Relaxed crystal structures

EuScS2 (R-3m), relaxed in r2SCAN:
{"group": "R-3m", "cell": {"a": 3.862, "c": 19.385}, "sites": [["Eu", "3a", 0, 0, 0], ["Sc", "3b", 0, 0, 0.5], ["S", "6c", 0, 0, 0.2405]]}

InHfS2 (R-3m), relaxed in r2SCAN:
{"group": "R-3m", "cell": {"a": 3.557, "c": 26.923}, "sites": [["In", "3a", 0, 0, 0], ["Hf", "3b", 0, 0, 0.5], ["S", "6c", 0, 0, 0.1112]]}

InTaS2 (R-3m), relaxed in r2SCAN:
{"group": "R-3m", "cell": {"a": 3.327, "c": 27.002}, "sites": [["In", "3a", 0, 0, 0], ["Ta", "3b", 0, 0, 0.5], ["S", "6c", 0, 0, 0.1092]]}

InZrS2 (R-3m), relaxed in r2SCAN:
{"group": "R-3m", "cell": {"a": 3.589, "c": 26.719}, "sites": [["In", "3a", 0, 0, 0], ["Zr", "3b", 0, 0, 0.5], ["S", "6c", 0, 0, 0.11]]}
